Relaxed surfaces of Rb2BrCl5 (P21/m)

Miller indices refer to the conventional cell with roughly a = 9.3 Å, b = 5.9 Å, c = 8.5 Å, beta = 88.5°. A slab's termination, or an adsorbate's site, needn't be the most stable one. Unless it was free, the lattice is the bulk crystal's, which may come from another functional.

A (010) slab (4 Br, 20 Cl and 8 Rb atoms), relaxed in r2SCAN+rVV10:
32
Lattice="8.4981 0 0 0.1967 9.3756 0 0 0 24.8085" pbc="T T F"
Cl 3.149 1.563 7.836
Br 4.739 3.458 7.824
Cl 6.294 5.241 7.857
Cl 1.317 6.258 7.917
Rb 4.18 7.772 7.942
Cl 6.677 0.46 7.979
Cl 8.309 8.113 7.95
Rb 0.31 3.072 8.06
Rb 4.623 1.622 10.846
Cl 2.344 4.063 10.909
Br 3.871 5.831 10.92
Rb 8.331 6.344 10.878
Cl 5.452 7.768 10.947
Cl 2.11 8.875 10.941
Cl 0.502 1.177 10.958
Cl 7.46 3.097 10.978
Cl 1.235 6.278 13.831
Cl 6.585 0.501 13.868
Cl 3.242 1.608 13.862
Rb 0.364 3.031 13.93
Br 4.824 3.545 13.888
Cl 6.351 5.313 13.9
Cl 8.193 8.198 13.85
Rb 4.072 7.754 13.963
Rb 8.385 6.303 16.749
Cl 2.018 8.916 16.83
Cl 0.385 1.263 16.858
Rb 4.515 1.604 16.866
Cl 7.378 3.117 16.892
Cl 2.401 4.135 16.951
Br 3.956 5.917 16.985
Cl 5.546 7.812 16.973

A (100) slab (4 Br, 20 Cl and 8 Rb atoms), relaxed in r2SCAN+rVV10:
32
Lattice="5.939 0 0 0 8.4981 0 0 0 35.8933" pbc="T T F"
Cl 4.454 2.217 7.874
Br 4.454 3.731 9.573
Cl 1.485 1.082 10.152
Rb 4.454 8.427 10.316
Cl 4.454 5.433 11.534
Rb 1.485 3.952 11.675
Cl 1.485 8.123 12.04
Cl 4.454 2.119 12.792
Cl 1.485 6.713 13.784
Cl 4.454 0.673 14.484
Rb 4.454 4.873 14.81
Cl 1.485 3.396 14.889
Rb 1.485 0.526 16.289
Cl 4.454 7.666 16.366
Br 1.485 4.99 16.823
Cl 4.454 2.569 17.31
Cl 1.485 6.519 18.583
Br 4.454 4.098 19.071
Cl 1.485 1.422 19.528
Rb 4.454 0.064 19.604
Cl 4.454 5.692 21.004
Rb 1.485 4.215 21.084
Cl 1.485 8.415 21.409
Cl 4.454 2.376 22.109
Cl 1.485 6.969 23.101
Cl 4.454 0.965 23.853
Rb 4.454 5.136 24.218
Cl 1.485 3.655 24.359
Rb 1.485 0.661 25.578
Cl 4.454 8.006 25.741
Br 1.485 5.357 26.321
Cl 1.485 6.872 28.02

A (011) slab (6 Br, 30 Cl and 12 Rb atoms), relaxed in r2SCAN+rVV10:
48
Lattice="9.3777 0 0 -0.1782 10.3662 0 0 0 30.3395" pbc="T T F"
Cl 3.81 0.712 7.941
Cl 0.791 5.8 8.066
Br 5.565 9.952 8.68
Cl 8.364 4.763 8.839
Rb 3.183 3.813 9.328
Rb 1.462 8.929 9.26
Cl 7.614 8.798 9.482
Cl 6.397 3.634 9.645
Cl 3.195 6.776 10.849
Cl 1.556 1.538 10.875
Rb 7.699 1.153 11.245
Rb 6.477 6.376 11.329
Br 3.571 0.326 11.768
Cl 1.264 5.551 11.775
Cl 8.957 4.436 12.62
Cl 5.223 9.541 12.639
Cl 4.147 4.116 12.808
Cl 0.444 9.222 12.838
Br 5.929 2.89 13.673
Cl 8.177 8.055 13.706
Rb 1.71 2.18 14.124
Rb 3.054 7.387 14.098
Cl 7.895 1.609 14.54
Cl 6.297 6.775 14.603
Cl 3.08 10.238 15.736
Cl 1.661 5.038 15.799
Rb 7.846 4.467 16.215
Rb 6.323 9.626 16.241
Cl 1.2 8.958 16.634
Br 3.627 3.757 16.666
Cl 5.409 2.531 17.532
Cl 8.933 7.791 17.502
Cl 0.599 2.211 17.719
Cl 4.155 7.472 17.701
Cl 8.292 1.096 18.564
Br 5.985 6.321 18.571
Rb 3.079 0.271 19.011
Rb 1.856 5.493 19.094
Cl 7.999 5.108 19.464
Cl 6.182 10.237 19.49
Cl 3.159 3.013 20.695
Cl 1.764 8.215 20.858
Rb 6.373 2.834 21.011
Rb 7.916 8.084 21.08
Cl 1.191 1.884 21.5
Br 3.812 7.061 21.659
Cl 8.764 0.846 22.274
Cl 5.746 5.934 22.399

A (001) slab (4 Br, 20 Cl and 8 Rb atoms), relaxed in r2SCAN+rVV10 with the first 14 atoms held:
32
Lattice="5.939 0 0 0 9.3777 0 0 0 32.5366" pbc="T T F"
Cl 1.485 7.527 13.056
Br 4.454 3.286 13.615
Rb 1.485 1.346 13.747
Rb 4.454 7.497 14.471
Br 1.485 5.557 14.603
Cl 4.454 1.316 15.163
Cl 1.485 3.759 16.09
Cl 1.485 8.547 16.446
Cl 4.454 5.949 17.272
Cl 1.485 0.835 17.888
Rb 4.454 2.694 18.048
Rb 1.485 5.97 18.666
Cl 4.454 7.83 18.826
Cl 1.485 2.716 19.443
Cl 1.485 8.72 7.94
Cl 4.454 6.033 8.716
Cl 1.485 0.973 9.306
Rb 4.454 2.708 9.748
Rb 1.485 6.182 10.203
Cl 4.454 7.839 10.254
Cl 1.485 2.981 10.893
Cl 4.454 0.143 11.766
Cl 4.454 5.089 12.135
Cl 4.454 0.132 20.252
Cl 4.454 4.798 20.621
Cl 1.485 7.417 21.609
Rb 1.485 1.225 22.226
Br 4.454 2.994 22.162
Rb 4.454 7.224 22.771
Br 1.485 5.353 23.196
Cl 4.454 1.068 23.705
Cl 1.485 3.587 24.625

A (110) slab (6 Br, 30 Cl and 12 Rb atoms), relaxed in r2SCAN+rVV10:
48
Lattice="8.4981 0 0 0.1967 11.0984 0 0 0 31.7546" pbc="T T F"
Cl 1.144 4.557 7.91
Rb 3.964 5.878 8.811
Cl 8.199 6.056 8.945
Cl 2.049 0.973 9.285
Cl 6.74 7.507 9.955
Br 3.624 2.441 10.132
Cl 3.326 8.514 10.481
Rb 8.392 3.139 10.605
Cl 5.331 4.076 11.079
Rb 0.48 9.674 11.272
Br 4.929 10.127 11.397
Cl 2.143 5.167 11.888
Cl 6.33 0.534 12.306
Cl 0.694 6.57 12.798
Rb 4.877 6.892 12.922
Cl 1.213 1.329 12.994
Rb 4.086 2.562 13.724
Cl 7.666 8.147 13.821
Cl 8.201 2.954 14.007
Cl 2.569 8.97 14.286
Cl 6.787 4.397 14.885
Br 4.08 10.468 15.242
Cl 3.442 5.289 15.46
Rb 8.495 10.901 15.495
Cl 5.45 1.017 16.295
Rb 0.593 6.504 16.26
Br 5.008 6.936 16.513
Cl 2.104 1.909 16.87
Cl 6.519 8.434 17.469
Cl 0.69 3.352 17.748
Cl 1.422 9.257 17.933
Rb 4.806 3.744 18.031
Cl 7.679 4.977 18.76
Rb 4.211 10.512 18.833
Cl 8.394 10.835 18.957
Cl 2.562 5.772 19.449
Cl 6.748 1.139 19.866
Br 4.159 7.278 20.358
Rb 8.608 7.731 20.483
Cl 3.561 2.23 20.675
Rb 0.499 3.167 21.149
Cl 5.762 8.891 21.274
Br 5.268 3.865 21.622
Cl 2.348 9.898 21.799
Cl 6.842 5.333 22.469
Cl 0.692 0.25 22.81
Rb 4.927 0.428 22.944
Cl 7.747 1.749 23.844

A (210) slab (6 Br, 30 Cl and 12 Rb atoms), relaxed in r2SCAN+rVV10 with the first 16 atoms held:
48
Lattice="8.4981 0 0 0.1967 15.1324 0 0 0 26.2773" pbc="T T F"
Cl 3.426 5.638 11.639
Cl 1.414 13.197 11.63
Cl 2.549 9.494 11.731
Cl 2.097 1.994 11.815
Rb 0.57 6.529 12.768
Rb 4.247 14.119 12.798
Cl 0.691 3.044 13.146
Br 4.074 10.588 13.118
Cl 8.397 14.382 13.132
Br 5.014 6.838 13.16
Rb 4.841 3.307 13.479
Rb 8.518 10.897 13.509
Cl 6.794 0.3 14.462
Cl 6.539 7.933 14.546
Cl 7.674 4.23 14.648
Cl 5.662 11.789 14.639
Cl 0.981 2.616 7.812
Cl 3.641 10.148 7.772
Cl 2.297 14.026 8.033
Cl 2.255 6.529 8.148
Rb 3.74 3.607 9.17
Cl 8.097 3.796 9.219
Rb 0.891 11.124 9.193
Br 5.1 11.417 9.208
Br 3.645 0.008 9.35
Cl 0.857 7.598 9.435
Rb 4.869 7.963 9.83
Rb 8.288 0.455 9.926
Cl 6.651 4.944 10.621
Cl 6.621 12.622 10.661
Cl 5.299 1.278 10.802
Cl 7.779 8.852 10.869
Cl 1.31 8.574 15.408
Cl 3.592 1.016 15.476
Cl 2.468 4.804 15.616
Cl 2.437 12.483 15.656
Rb 0.603 1.839 16.351
Rb 4.219 9.463 16.447
Cl 8.231 9.828 16.843
Br 5.247 2.286 16.928
Br 3.988 6.01 17.069
Rb 8.197 6.302 17.084
Cl 0.991 13.63 17.058
Rb 5.348 13.819 17.108
Cl 6.833 10.897 18.13
Cl 6.791 3.4 18.245
Cl 5.447 7.278 18.505
Cl 8.107 14.811 18.465

A (101) slab (4 Br, 20 Cl and 8 Rb atoms), relaxed in r2SCAN+rVV10:
32
Lattice="5.939 0 0 0 12.5226 0 0 0 28.0248" pbc="T T F"
Cl 1.485 0.881 7.902
Cl 4.454 11.047 8.846
Rb 4.454 7.761 8.921
Rb 4.454 1.841 8.964
Cl 1.485 8.619 9.394
Cl 1.485 6.194 9.618
Cl 1.485 3.979 9.765
Br 1.485 0.547 10.305
Br 4.454 10.731 11.155
Cl 4.454 2.651 12.047
Cl 4.454 5.031 12.015
Cl 4.454 7.269 12.092
Rb 1.485 9.396 12.558
Cl 1.485 0.26 12.695
Rb 1.485 3.603 13.191
Cl 4.454 10.314 13.629
Cl 1.485 6.586 14.396
Rb 4.454 0.775 14.833
Cl 4.454 4.118 15.33
Rb 4.454 7.505 15.467
Cl 1.485 9.631 15.932
Cl 1.485 1.727 15.977
Cl 1.485 11.869 16.009
Br 1.485 6.169 16.87
Br 4.454 3.831 17.72
Cl 4.454 0.398 18.259
Cl 4.454 10.706 18.407
Cl 4.454 8.282 18.631
Rb 1.485 2.537 19.061
Rb 1.485 9.14 19.103
Cl 1.485 5.854 19.179
Cl 4.454 3.497 20.122
